Relaxed point defects in Cu8GeS6 (Pmn21)

Each is one defect in a periodic cell, named by the atoms that it adds and removes. Nearby atoms may have rearranged, and its site needn't be the most stable one. Unless it was free, the lattice is the bulk crystal's, which may come from another functional.

One S vacancy (Cu32Ge4S23, charge -2), relaxed in r2SCAN:
59
Lattice="-7.0076 -6.9469 0 7.0076 -6.9469 0 0 -6.9469 9.7627" pbc="T T T"
Cu -0.151 -12.977 0.071
Cu -0.359 -6.486 0.259
Cu 1.62 -9.271 1.011
S 3.33 -6.873 0.962
Cu -5.38 -9.235 1.142
Cu 5.288 -9.24 1.057
S -3.504 -10.515 1.238
S -3.503 -6.993 1.18
S 3.42 -10.519 1.351
Cu -1.494 -9.42 1.428
S -0.035 -5.13 2.138
Cu 5.304 -6.829 2.175
S -0.025 -12.131 2.316
Cu 1.452 -6.838 2.268
Cu 1.591 -13.751 2.436
Cu -1.644 -6.767 2.538
Cu -4.759 -11.265 3.315
Cu 2.072 -11.265 3.327
Cu 4.8 -11.293 3.413
S 5.107 -8.912 3.385
Cu -1.921 -11.387 3.472
S -5.207 -8.92 3.497
S 1.776 -8.776 3.54
S -1.805 -8.879 3.66
Cu -3.603 -7.467 4.326
Cu -0.011 -5.375 4.323
Cu 0.16 -12.783 4.462
Ge -0.113 -15.231 4.632
Cu 3.524 -7.733 4.626
S -3.435 -12.395 4.868
S 3.364 -12.26 4.915
Ge 0.044 -8.71 4.895
Cu -5.123 -11.41 5.91
Cu 5.157 -11.527 6.013
S -0.033 -6.821 6.02
S -0.008 -17.161 6.052
Cu -1.648 -11.721 6.062
S 0.123 -10.266 6.488
S 0.406 -13.37 6.688
Cu 2.285 -14.407 6.903
Cu -4.964 -13.862 7.021
S -3.288 -9.067 7.039
S -3.42 -15.535 7.116
Cu 4.908 -13.996 7.151
Cu -1.706 -14.108 7.471
Cu 1.509 -11.772 7.749
Cu -1.339 -16.706 7.96
Cu 1.459 -16.641 8.055
Cu -1.342 -9.383 8.218
Cu 1.533 -9.199 8.205
S 5.227 -12.101 8.418
S -5.4 -12.085 8.455
S -1.638 -12.066 8.589
Cu 3.451 -15.319 9.113
Ge 3.145 -12.004 9.313
Cu -3.29 -15.623 9.385
S -0.118 -15.626 9.599
Ge -3.555 -12.158 9.642
S -0.007 -8.356 9.725

One Cu vacancy (Cu31Ge4S24, charge -1), loosely relaxed in r2SCAN:
59
Lattice="-7.0076 -6.9469 0 7.0076 -6.9469 0 0 -6.9469 9.7627" pbc="T T T"
Cu 0.014 -6.258 0.014
Cu -0.02 -13.161 0.109
Cu -1.599 -9.302 1.047
Cu -5.332 -9.291 1.136
S -3.504 -6.957 1.238
S 3.465 -6.986 1.226
Cu 5.493 -9.366 1.331
S -3.453 -10.504 1.383
S 3.466 -10.411 1.357
S 0.01 -5.04 2.148
S -0.012 -11.962 2.19
Cu 1.439 -13.745 2.34
Cu -1.391 -6.884 2.292
Cu 1.418 -6.878 2.305
Cu -1.491 -13.711 2.361
Cu 2.043 -11.157 3.249
Cu -2.061 -4.378 3.234
Cu -2.088 -11.249 3.332
Cu 2.036 -4.353 3.264
S -5.188 -8.746 3.604
S -1.822 -8.742 3.642
S 1.842 -8.738 3.607
S 5.155 -8.687 3.62
Cu 0.012 -12.48 4.329
Cu 0.006 -5.599 4.282
S 3.432 -12.341 4.687
Ge -0.014 -15.641 4.807
S -3.595 -12.281 4.819
Ge 0.031 -8.695 4.806
Cu -3.513 -7.704 4.97
Cu 3.432 -7.641 4.962
Cu 5.122 -11.611 5.884
Cu -1.875 -11.502 5.95
S 0.017 -13.846 6.089
Cu 1.912 -11.602 6.103
Cu -5.217 -11.527 6.123
S -0.012 -6.91 6.097
S -0.104 -17.268 6.312
S 0.021 -10.356 6.279
Cu -2.104 -13.909 7.133
S 3.511 -8.84 7.075
Cu 4.911 -14.052 7.213
Cu -4.952 -14.007 7.246
Cu 2.09 -14.042 7.225
S -3.496 -8.875 7.193
Cu 1.468 -16.502 8.218
Cu -1.396 -16.145 8.181
Cu -1.41 -9.61 8.214
Cu 1.466 -9.532 8.228
S 5.341 -12.193 8.453
S -5.343 -12.098 8.52
S -1.663 -12.083 8.478
S 1.695 -12.081 8.479
Cu -3.51 -15.248 9.225
Cu 3.513 -15.627 9.484
S 0.109 -15.479 9.705
Ge 3.535 -12.181 9.673
Ge -3.492 -12.109 9.712
S -0.016 -8.529 9.696

One interstitial S atom (Cu32Ge4S25, charge -2), loosely relaxed in r2SCAN:
61
Lattice="-7.0076 -6.9469 0 7.0076 -6.9469 0 0 -6.9469 9.7627" pbc="T T T"
S -0.138 -1.418 0.03
Cu -0.032 -12.987 0.121
Cu 1.741 -9.445 0.905
Cu -1.651 -9.521 1.055
S 3.686 -6.982 1.162
S -3.59 -6.942 1.204
Cu -5.484 -9.173 1.329
S 3.62 -10.472 1.436
S -3.634 -10.481 1.465
Cu 5.603 -9.371 1.654
S 0.066 -6.176 1.763
S -0.013 -11.65 2.17
Cu -1.369 -13.442 2.346
Cu 1.38 -13.426 2.278
Cu -1.738 -7.197 2.401
Cu 1.855 -7.222 2.382
S 0.021 -3.638 3.114
Cu 2.099 -4.64 3.229
Cu 4.896 -11.314 3.422
Cu 2.106 -11.184 3.427
Cu -2.13 -11.206 3.503
S -5.085 -8.195 3.597
S 5.087 -8.199 3.694
S -1.92 -8.895 3.819
S 1.924 -8.893 3.82
Cu -0.052 -5.787 4.009
Cu -0.002 -12.47 4.267
Ge 0.031 -15.748 4.596
S -3.623 -12.277 4.928
S 3.52 -12.238 4.927
Ge 0.002 -8.703 4.865
Cu -3.445 -7.555 5.047
Cu 3.421 -7.612 5.136
S 0.031 -13.841 6.037
Cu -1.795 -11.644 6.036
Cu 5.331 -11.55 5.975
S -0.002 -6.801 6.002
Cu 1.72 -11.688 6.08
Cu -5.136 -11.403 6.23
S 0.021 -17.114 6.385
S -0.018 -10.272 6.426
S -3.45 -8.832 7.054
Cu -1.929 -14.132 7.248
Cu -4.998 -13.951 7.233
Cu 4.953 -13.898 7.165
S 3.421 -8.835 7.169
Cu 1.98 -14.069 7.274
Cu -1.576 -16.6 8.149
Cu 1.589 -16.54 8.127
Cu -1.362 -9.265 8.118
Cu 1.326 -9.328 8.321
S -1.704 -12.109 8.39
S 1.676 -12.066 8.442
S 5.307 -12.045 8.496
S -5.313 -12.091 8.55
Cu 3.56 -15.221 9.16
Cu -3.544 -15.343 9.32
Cu -0.03 -13.402 9.261
S -0.02 -15.688 9.56
Ge -3.434 -12.11 9.701
Ge 3.46 -12.107 9.703

One interstitial S atom (Cu32Ge4S25, charge -1, atomic moments summing to 0.9 μB), loosely relaxed in r2SCAN:
61
Lattice="-7.0076 -6.9469 0 7.0076 -6.9469 0 0 -6.9469 9.7627" pbc="T T T"
S -0.132 -1.411 0.006
Cu -0.032 -12.987 0.126
Cu 1.75 -9.377 0.97
Cu -1.672 -9.486 1.083
S 3.688 -6.972 1.167
S -3.593 -6.936 1.207
Cu -5.468 -9.146 1.291
S -3.64 -10.473 1.446
S 3.622 -10.461 1.432
Cu 5.612 -9.354 1.625
S 0.058 -6.171 1.761
S -0.004 -11.672 2.176
Cu -1.367 -13.463 2.348
Cu 1.386 -13.447 2.29
Cu -1.744 -7.193 2.41
Cu 1.862 -7.187 2.406
S 0.015 -3.672 3.059
Cu 2.14 -4.56 3.249
Cu 4.871 -11.319 3.412
Cu 2.105 -11.196 3.424
Cu -2.11 -11.234 3.486
S -5.096 -8.237 3.594
S 5.107 -8.245 3.686
S -1.91 -8.912 3.801
S 1.926 -8.894 3.809
Cu -0.046 -5.709 4.038
Cu 0.002 -12.487 4.277
Ge 0.033 -15.747 4.626
S -3.616 -12.283 4.922
S 3.516 -12.263 4.921
Ge 0.008 -8.728 4.863
Cu -3.429 -7.58 5.023
Cu 3.43 -7.613 5.118
S 0.028 -13.867 6.045
Cu -1.797 -11.637 6.029
Cu 5.268 -11.522 6.021
S -0.003 -6.819 5.986
Cu 1.729 -11.694 6.082
Cu -5.136 -11.42 6.239
S 0.015 -17.142 6.387
S -0.012 -10.287 6.421
S -3.456 -8.836 7.059
Cu -1.949 -14.123 7.243
Cu -5.001 -13.941 7.226
Cu 4.963 -13.905 7.151
S 3.422 -8.832 7.154
Cu 1.987 -14.077 7.267
Cu -1.365 -9.276 8.11
Cu -1.571 -16.587 8.161
Cu 1.578 -16.541 8.158
Cu 1.333 -9.323 8.299
S -1.71 -12.109 8.387
S 1.666 -12.082 8.443
S 5.306 -12.045 8.499
S -5.321 -12.075 8.553
Cu 3.574 -15.215 9.165
Cu -3.552 -15.303 9.296
Cu -0.05 -13.448 9.272
S -0.023 -15.674 9.606
Ge -3.442 -12.099 9.702
Ge 3.456 -12.109 9.697

One interstitial Cu atom (Cu33Ge4S24, charge +1), loosely relaxed in r2SCAN:
61
Lattice="-7.0076 -6.9469 0 7.0076 -6.9469 0 0 -6.9469 9.7627" pbc="T T T"
Cu 0.006 -13.022 0.144
Cu -5.33 -9.247 1.086
S -3.424 -6.916 1.199
S 3.511 -6.899 1.225
S -3.437 -10.389 1.349
Cu 5.402 -9.185 1.267
S 3.523 -10.398 1.376
Cu 1.469 -9.338 1.444
Cu -1.37 -9.334 1.582
S 0.035 -11.913 2.235
S 0.011 -5.02 2.33
Cu -1.423 -13.679 2.437
Cu 1.475 -13.71 2.352
Cu -1.361 -6.803 2.429
Cu 1.444 -6.777 2.372
Cu -4.916 -11.186 3.207
Cu 4.936 -11.275 3.332
Cu 2.062 -11.233 3.34
Cu -2.007 -11.235 3.397
S -5.148 -8.692 3.559
S 1.851 -8.704 3.644
S 5.158 -8.683 3.623
S -1.807 -8.714 3.707
Cu 0.047 -12.479 4.378
Cu 0.061 -5.245 4.545
Ge 0.025 -15.607 4.756
S 3.456 -12.315 4.781
S -3.542 -12.249 4.756
Ge 0.048 -8.659 4.883
Cu -3.526 -7.67 4.96
Cu 3.508 -7.571 4.963
Cu -1.857 -11.588 6.043
Cu 5.062 -11.484 6.031
S 0.04 -13.873 6.116
S 0.052 -6.863 6.12
S 0.024 -17.302 6.184
Cu 1.904 -11.57 6.173
Cu -4.974 -11.434 6.221
S 0.015 -10.334 6.343
S -3.356 -8.879 7.046
S 3.418 -8.871 7.029
Cu -2.065 -14.068 7.17
Cu 2.167 -14.058 7.161
Cu -4.892 -13.927 7.226
Cu 4.971 -13.936 7.16
Cu -1.615 -16.607 7.952
Cu 1.714 -16.534 8.127
Cu -1.286 -9.31 8.142
Cu 1.375 -9.309 8.182
S 1.689 -12.17 8.502
S -5.309 -12.052 8.51
S -1.642 -12.144 8.46
S 5.357 -12.093 8.463
Cu -3.507 -15.284 9.208
Cu 3.657 -15.271 9.237
Cu 1.305 -14.203 9.537
S -0.046 -16 9.569
Cu -1.22 -14.115 9.608
Ge 3.543 -12.061 9.673
Ge -3.462 -12.05 9.679
S -0.011 -8.374 9.755

One interstitial Ge atom (Cu32Ge5S24, charge +2), loosely relaxed in r2SCAN:
61
Lattice="-7.0076 -6.9469 0 7.0076 -6.9469 0 0 -6.9469 9.7627" pbc="T T T"
Cu 0.002 -12.982 0.079
Cu -1.512 -2.467 0.761
Cu 1.579 -2.374 0.86
Cu -1.7 -9.449 1.024
Cu 1.718 -9.319 1.046
S -3.679 -6.969 1.155
S 3.74 -6.978 1.153
S -3.618 -10.482 1.443
S 3.63 -10.42 1.41
S 0.011 -11.851 2.233
Cu -1.766 -7.183 2.208
Cu -1.293 -13.716 2.308
Cu 1.358 -13.696 2.328
S 0.064 -5.993 2.258
Cu 1.941 -7.106 2.388
Ge -0.056 -3.715 2.386
Cu -1.996 -11.21 3.407
Cu 1.942 -11.229 3.451
Cu -4.752 -10.755 3.583
Cu 4.604 -10.694 3.628
S -1.87 -8.853 3.689
S 1.869 -8.876 3.703
S -5.137 -8.488 3.739
S 5.15 -8.48 3.746
Cu -0.043 -12.492 4.386
Cu -0.039 -5.075 4.472
S -3.506 -12.267 4.789
S 3.459 -12.279 4.798
Ge -0.004 -8.645 4.816
Ge 0.009 -15.494 4.909
Cu -3.409 -7.603 5.001
Cu 3.397 -7.588 4.989
S 0.007 -6.8 6.017
Cu -1.899 -11.563 6.139
Cu -5.024 -11.416 6.147
Cu 4.976 -11.405 6.149
S -0.005 -17.287 6.22
S 0.004 -13.767 6.225
Cu 1.862 -11.597 6.181
S -0.003 -10.298 6.294
S -3.498 -8.834 7.029
S 3.521 -8.837 7.015
Cu -4.963 -13.922 7.171
Cu 4.976 -13.914 7.153
Cu -2.048 -14.019 7.309
Cu 2.077 -14.027 7.32
Cu -1.422 -9.45 7.975
Cu 1.485 -9.466 8.013
Cu -1.511 -16.527 8.171
Cu 1.518 -16.518 8.183
S -1.69 -12.077 8.505
S 1.641 -12.098 8.542
S -5.33 -12.006 8.492
S 5.317 -12.023 8.471
Cu -3.53 -15.21 9.133
Cu 3.571 -15.223 9.143
S 0.036 -8.311 9.43
S -0.018 -15.576 9.642
Cu -0.091 -13.299 9.639
Ge -3.508 -12.093 9.698
Ge 3.494 -12.111 9.693

One interstitial Ge atom (Cu32Ge5S24, charge +1, atomic moments summing to 0.8 μB), loosely relaxed in r2SCAN:
61
Lattice="-7.0076 -6.9469 0 7.0076 -6.9469 0 0 -6.9469 9.7627" pbc="T T T"
Cu 0.016 -13.005 0.1
Cu -1.446 -2.562 0.825
Cu -1.626 -9.395 0.944
Cu 1.722 -9.347 0.94
Cu 1.37 -2.59 1.085
S -3.694 -6.955 1.171
S 3.775 -6.972 1.152
S -3.532 -10.407 1.371
S 3.605 -10.418 1.403
S 0.064 -6.162 2.12
S 0.017 -11.792 2.199
Cu -1.841 -7.203 2.302
Cu 1.961 -7.205 2.347
Cu -1.289 -13.647 2.366
Cu 1.368 -13.624 2.351
Ge -0.109 -3.931 2.446
Cu -2.04 -11.203 3.344
Cu 2 -11.213 3.411
Cu -4.839 -10.728 3.478
Cu 4.79 -10.772 3.615
S -5.149 -8.439 3.733
S -1.908 -8.867 3.751
S 1.893 -8.882 3.754
S 5.13 -8.433 3.755
Cu -0.018 -12.421 4.366
Cu -0.05 -5.096 4.535
S -3.588 -12.238 4.709
S 3.478 -12.233 4.815
Ge -0.012 -8.648 4.813
Ge -0.007 -15.455 4.896
Cu -3.438 -7.552 5.027
Cu 3.413 -7.551 5.042
Cu -1.94 -11.589 6.045
S 0.008 -6.812 6.036
Cu 1.841 -11.56 6.146
Cu -5.053 -11.404 6.124
S 0.006 -13.719 6.215
Cu 5.003 -11.378 6.18
S 0.01 -17.205 6.271
S -0.047 -10.307 6.286
S -3.475 -8.826 7.031
S 3.484 -8.828 7.063
Cu -4.983 -13.955 7.228
Cu 4.981 -13.921 7.164
Cu -2.121 -13.986 7.288
Cu 2.117 -13.99 7.301
Cu -1.399 -9.45 8.023
Cu -1.524 -16.483 8.123
Cu 1.555 -16.486 8.127
Cu 1.45 -9.544 8.078
S -1.708 -12.065 8.473
S -5.325 -12.013 8.488
S 1.689 -12.049 8.517
S 5.339 -12.029 8.472
Cu -3.606 -15.329 9.236
Cu 3.634 -15.246 9.153
S 0.064 -8.349 9.475
S 0.023 -15.518 9.554
Cu -0.025 -13.219 9.571
Ge -3.505 -12.095 9.705
Ge 3.529 -12.097 9.702

S in place of one Cu atom (Cu31Ge4S25, charge +1), loosely relaxed in r2SCAN:
60
Lattice="-7.0076 -6.9469 0 7.0076 -6.9469 0 0 -6.9469 9.7627" pbc="T T T"
Cu -0.051 -6.29 0.15
Cu 1.5 -9.666 1.092
Cu -5.447 -9.197 1.11
S 3.707 -10.343 1.19
Cu -1.787 -9.241 1.236
S -3.388 -6.964 1.222
S 3.353 -7.018 1.187
S -3.654 -10.497 1.457
Cu 5.581 -9.056 1.466
S 0.654 -11.901 1.66
S 0.026 -5.009 2.239
Cu 1.32 -6.94 2.283
Cu 1.689 -13.712 2.445
Cu -1.387 -6.832 2.385
Cu 4.93 -6.84 2.726
Cu 2.495 -11.043 3.076
Cu 2.144 -4.614 3.318
S -0.554 -12.36 3.353
Cu -2.359 -10.995 3.403
Cu 5.039 -11.36 3.47
S 1.788 -8.777 3.584
S -5.19 -8.659 3.625
S 5.141 -8.906 3.715
S -1.882 -8.71 3.693
Cu 0.058 -5.617 4.348
S 3.337 -12.209 4.82
Ge 0.004 -15.572 4.856
Ge -0.004 -8.763 4.859
Cu 3.443 -7.756 4.922
S -3.469 -12.401 4.954
Cu -3.578 -7.557 5.036
Cu -1.34 -12.102 5.648
Cu -5.144 -11.505 6.026
Cu 5.083 -11.545 6.032
S 0.027 -6.94 6.108
S -0.006 -17.296 6.273
S -0.025 -13.916 6.275
Cu 2.022 -11.377 6.408
S -0.037 -10.36 6.368
Cu 4.95 -13.963 7.148
S 3.47 -8.922 7.09
S -3.482 -8.818 7.108
Cu -4.883 -14.007 7.151
Cu 2.051 -14.047 7.315
Cu -2.042 -14.159 7.353
Cu -1.362 -9.371 8.049
Cu 1.372 -16.526 8.174
Cu 1.394 -9.477 8.222
Cu -1.518 -16.592 8.307
S -5.17 -12.066 8.373
S -1.549 -12.192 8.49
S 5.298 -12.061 8.458
S 1.658 -12.114 8.558
Cu -3.559 -15.234 9.209
Cu 3.493 -15.52 9.323
Cu 0.074 -19.961 9.549
Ge -3.363 -12.134 9.639
S -0.069 -15.537 9.733
Ge 3.496 -12.144 9.725
S -0.067 -8.363 9.657

S in place of one Ge atom (Cu32Ge3S25, charge +2), loosely relaxed in r2SCAN:
60
Lattice="-7.0076 -6.9469 0 7.0076 -6.9469 0 0 -6.9469 9.7627" pbc="T T T"
Cu 0.006 -13.231 0.025
S 0.019 -1.633 0.03
Cu -0.01 -6.168 0.086
Cu 1.581 -9.212 1.075
Cu -5.285 -9.409 1.177
Cu 5.32 -9.36 1.238
S -3.547 -7.008 1.203
S 3.566 -7.002 1.189
Cu -1.557 -9.162 1.298
S -3.34 -10.524 1.409
S 3.365 -10.502 1.441
S 0.026 -12.028 2.144
Cu 1.37 -13.924 2.245
Cu 1.5 -6.519 2.197
Cu -1.386 -13.862 2.312
Cu -1.502 -6.55 2.28
S -0.024 -4.87 2.259
Cu 2.154 -11.628 3.18
Cu -2.047 -11.529 3.23
Cu -4.872 -11.182 3.361
S 1.719 -8.368 3.428
Cu 4.801 -11.226 3.495
S -1.713 -8.416 3.529
S -5.127 -8.78 3.61
S 5.135 -8.783 3.616
Cu 0.044 -12.556 4.28
Cu -0.002 -5.261 4.495
S 0.061 -8.685 4.567
Ge 0.01 -15.651 4.784
S -3.468 -12.308 4.827
S 3.353 -12.331 4.941
Cu 3.481 -7.659 4.888
Cu -3.508 -7.709 4.957
S 0.012 -7.008 5.919
Cu -1.785 -11.49 5.995
S -0.018 -13.865 6.078
Cu 5.024 -11.49 6.127
S -0.01 -17.344 6.215
Cu 1.679 -11.555 6.184
Cu -5.02 -11.461 6.152
S -0.058 -10.257 6.546
Cu -2.09 -13.989 7.149
S -3.493 -8.879 7.064
S 3.473 -8.836 7.064
Cu -1.939 -7.177 7.14
Cu 1.969 -7.076 7.134
Cu 2.01 -14.098 7.221
Cu -1.442 -16.388 8.05
Cu 1.453 -16.507 8.202
S 5.391 -12.213 8.389
S -5.363 -12.14 8.444
Cu 1.405 -9.795 8.351
S -1.705 -12.164 8.543
Cu -1.294 -9.884 8.469
S 1.713 -12.168 8.559
Cu -3.532 -15.335 9.212
Cu 3.542 -15.321 9.19
S -0.068 -15.416 9.586
Ge -3.568 -12.156 9.7
Ge 3.611 -12.169 9.658

S in place of one Ge atom (Cu32Ge3S25, charge +1, atomic moments summing to 0.9 μB), loosely relaxed in r2SCAN:
60
Lattice="-7.0076 -6.9469 0 7.0076 -6.9469 0 0 -6.9469 9.7627" pbc="T T T"
Cu 0.011 -13.235 0.025
S 0.013 -1.632 0.046
Cu -0.015 -6.15 0.086
Cu 1.589 -9.21 1.089
Cu -5.271 -9.406 1.169
Cu 5.306 -9.391 1.222
S -3.56 -7.019 1.229
S 3.593 -7.002 1.196
Cu -1.548 -9.149 1.296
S -3.325 -10.524 1.403
S 3.357 -10.52 1.463
S 0.023 -12.021 2.158
Cu 1.495 -6.458 2.179
Cu -1.347 -13.893 2.284
Cu 1.35 -13.929 2.274
Cu -1.471 -6.533 2.272
S -0.035 -4.823 2.256
Cu -2.069 -11.569 3.214
Cu 2.137 -11.635 3.208
Cu -4.898 -11.15 3.354
S 1.729 -8.316 3.367
Cu 4.808 -11.231 3.496
S -1.702 -8.397 3.515
S -5.12 -8.778 3.637
S 5.143 -8.785 3.634
Cu 0.025 -12.526 4.309
S 0.092 -8.731 4.522
Cu -0.004 -5.271 4.496
Ge 0.009 -15.654 4.806
S -3.523 -12.338 4.794
S 3.372 -12.333 4.946
Cu 3.448 -7.717 4.888
Cu -3.499 -7.71 4.966
Cu -1.833 -11.475 5.89
S 0.031 -7.039 5.894
S -0.019 -13.865 6.091
Cu 1.693 -11.531 6.14
Cu 5.044 -11.502 6.133
S -0.003 -17.348 6.233
Cu -5.023 -11.486 6.182
S -0.097 -10.325 6.578
Cu -2.094 -13.972 7.148
S -3.499 -8.878 7.07
S 3.473 -8.837 7.062
Cu -1.917 -7.2 7.125
Cu 1.963 -7.081 7.141
Cu 2.007 -14.087 7.236
Cu -1.451 -16.371 8.064
Cu 1.469 -16.491 8.218
Cu 1.426 -9.757 8.339
S 5.392 -12.235 8.387
Cu -1.335 -9.842 8.446
S -5.359 -12.143 8.459
S -1.72 -12.162 8.559
S 1.725 -12.162 8.564
Cu -3.519 -15.303 9.207
Cu 3.558 -15.329 9.204
S -0.056 -15.41 9.588
Ge -3.564 -12.173 9.722
Ge 3.615 -12.174 9.66

Cu in place of one S atom (Cu33Ge4S23, charge +1), loosely relaxed in r2SCAN:
60
Lattice="-7.0076 -6.9469 0 7.0076 -6.9469 0 0 -6.9469 9.7627" pbc="T T T"
Cu -0.049 -13.047 0.085
Cu 0.058 -6.301 0.158
Cu 1.459 -9.343 1.139
S 3.383 -6.871 1.142
S -3.418 -10.348 1.235
Cu -5.36 -9.196 1.203
Cu 5.328 -9.168 1.201
S -3.338 -6.879 1.177
S 3.461 -10.392 1.322
Cu -1.269 -9.379 1.509
S 0.016 -5.012 2.135
Cu -1.588 -13.663 2.318
Cu 1.628 -13.624 2.278
S 0.003 -12.021 2.29
Cu 1.385 -6.947 2.349
Cu -1.335 -6.918 2.394
Cu 2.004 -4.21 3.097
Cu -1.947 -4.266 3.255
Cu -2.086 -11.147 3.379
Cu 2.075 -11.139 3.359
S -5.138 -8.651 3.529
S 5.148 -8.68 3.55
S -1.737 -8.804 3.712
S 1.763 -8.815 3.665
Cu 0.036 -5.713 4.264
S 3.546 -12.356 4.609
S -3.643 -12.31 4.56
Cu 0.005 -12.179 4.565
Ge 0.011 -15.577 4.702
Cu -3.467 -7.718 4.923
Cu 3.435 -7.695 4.89
Ge 0.036 -9.11 5.104
Cu 5.193 -11.61 5.876
S 0.017 -17.284 6.147
S -0.014 -13.82 6.081
Cu -5.126 -11.632 6.1
S 0.041 -7.039 6.059
Cu 2.179 -11.818 6.233
Cu -2.463 -11.627 6.255
Cu -0.078 -10.785 6.717
Cu 1.984 -14.243 7.147
S -3.441 -8.877 7.083
S 3.477 -8.844 7.135
Cu -2.012 -7.088 7.134
Cu -2.066 -14.085 7.15
Cu -4.938 -14.016 7.209
Cu -1.426 -16.607 7.983
Cu 1.397 -16.608 8.158
S -1.612 -11.957 8.313
Cu 1.453 -9.479 8.328
Cu -1.483 -9.438 8.331
S 5.324 -12.113 8.392
S 1.592 -11.935 8.372
S -5.339 -12.095 8.483
Cu 3.36 -15.337 9.259
Cu -3.352 -15.412 9.361
S -0.108 -15.501 9.54
Ge -3.46 -12.054 9.624
Ge 3.488 -12.045 9.584
S -0.02 -8.431 9.705

Cu in place of one S atom (Cu33Ge4S23, charge -1), loosely relaxed in r2SCAN:
60
Lattice="-7.0076 -6.9469 0 7.0076 -6.9469 0 0 -6.9469 9.7627" pbc="T T T"
Cu -0.217 -13.138 0.135
Cu -0.041 -6.424 0.386
Cu -5.377 -9.239 0.982
Cu 1.638 -9.256 1.149
S 3.446 -6.864 1.105
Cu -1.75 -9.366 1.157
S -3.518 -6.869 1.168
S -3.628 -10.557 1.319
Cu 5.248 -9.3 1.264
S 3.425 -10.554 1.449
Cu 1.444 -13.744 2.231
S -0.049 -11.952 2.196
Cu -1.591 -13.679 2.33
S 0.007 -5.092 2.31
Cu -1.58 -6.834 2.384
Cu 1.517 -6.798 2.367
Cu 2.168 -11.389 3.23
Cu -4.751 -11.343 3.275
Cu 4.939 -11.294 3.253
Cu -2.047 -11.274 3.414
S -5.132 -8.715 3.503
S -1.755 -8.832 3.603
S 1.895 -8.688 3.591
S 5.181 -8.663 3.609
Cu 0.034 -12.604 4.262
Cu 0.093 -5.35 4.51
Ge 0.065 -15.632 4.728
S 3.629 -12.44 4.803
Ge 0.095 -8.682 4.813
Cu -3.431 -7.817 4.865
Cu 3.534 -7.602 4.935
S -3.466 -12.244 4.974
Cu 1.89 -11.669 5.795
S 0.135 -13.87 6.094
Cu -1.662 -11.56 6.1
S -0.027 -6.922 6.127
S 0.001 -17.297 6.183
Cu 5.107 -11.556 6.182
Cu -5.074 -11.532 6.313
S 0.258 -10.324 6.342
Cu 2.168 -14.159 7.084
S -3.402 -8.974 7.121
S 3.539 -8.721 7.065
Cu 4.903 -14.022 7.219
Cu -4.954 -13.903 7.294
Cu -1.963 -13.947 7.346
Cu -1.527 -16.553 8.19
Cu 1.193 -12.057 8.241
Cu 1.367 -9.294 8.165
Cu 1.445 -16.648 8.255
S -0.976 -12.141 8.477
S 5.212 -12.071 8.496
Cu -1.598 -9.841 8.455
S -5.615 -12.091 8.602
Cu 3.426 -15.286 9.225
Cu -3.509 -15.168 9.202
Ge 3.152 -12.108 9.383
Ge -3.439 -12.046 9.366
S -0.062 -15.578 9.675
S -0.164 -8.49 9.714

Cu in place of one S atom (Cu33Ge4S23, charge -3), loosely relaxed in r2SCAN:
60
Lattice="-7.0076 -6.9469 0 7.0076 -6.9469 0 0 -6.9469 9.7627" pbc="T T T"
Cu -0.308 -13.089 0.16
Cu 0.155 -6.36 0.375
Cu 1.548 -2.243 0.97
Cu -1.811 -9.225 1.071
S -3.613 -6.878 1.11
Cu 5.127 -9.256 1.203
Cu 1.618 -9.125 1.169
S 3.527 -6.905 1.167
S 3.331 -10.568 1.294
S -3.674 -10.456 1.293
Cu -1.616 -6.797 2.221
Cu 1.424 -13.73 2.299
S -0.035 -11.924 2.295
Cu -1.503 -13.64 2.394
S 0.068 -5.151 2.363
Cu 1.655 -6.76 2.47
Cu -2.078 -4.278 2.887
Cu 2.154 -11.356 3.279
Cu -4.521 -11.256 3.292
S -1.822 -8.868 3.458
S -5.23 -8.727 3.54
S 5.099 -8.636 3.545
Cu -1.926 -11.301 3.615
S 1.792 -8.737 3.577
Cu 0.157 -12.588 4.402
S 3.823 -12.433 4.506
Cu 0.095 -5.295 4.574
Ge -0.061 -15.661 4.748
Cu -3.435 -7.786 4.778
Cu 3.381 -7.562 4.799
Ge -0.043 -8.799 4.851
S -3.447 -12.21 5.082
Cu 2.253 -11.843 5.907
S -0.154 -17.417 6.071
S -0.09 -6.954 6.114
S 0.157 -13.978 6.158
Cu -1.545 -11.595 6.205
Cu 4.847 -11.658 6.325
Cu -5.13 -11.453 6.329
S 0.524 -10.544 6.283
Cu 2.338 -14.052 7.029
S 3.55 -8.61 7.003
S -3.451 -9.054 7.089
Cu 4.886 -14.038 7.239
Cu -5.069 -13.901 7.268
Cu -1.966 -13.894 7.414
Cu 1.188 -12.099 8.092
Cu 1.161 -9.3 8.111
Cu -1.639 -16.588 8.233
Cu 1.5 -16.652 8.306
Cu -1.63 -9.817 8.422
S -5.751 -12.062 8.603
S -0.986 -12.086 8.583
S 5.062 -12.022 8.57
Cu -3.677 -15.187 9.14
Cu 3.436 -15.203 9.163
Ge -3.527 -12.131 9.212
Ge 2.948 -12.152 9.491
S -0.064 -15.526 9.597
S -0.237 -8.44 9.71
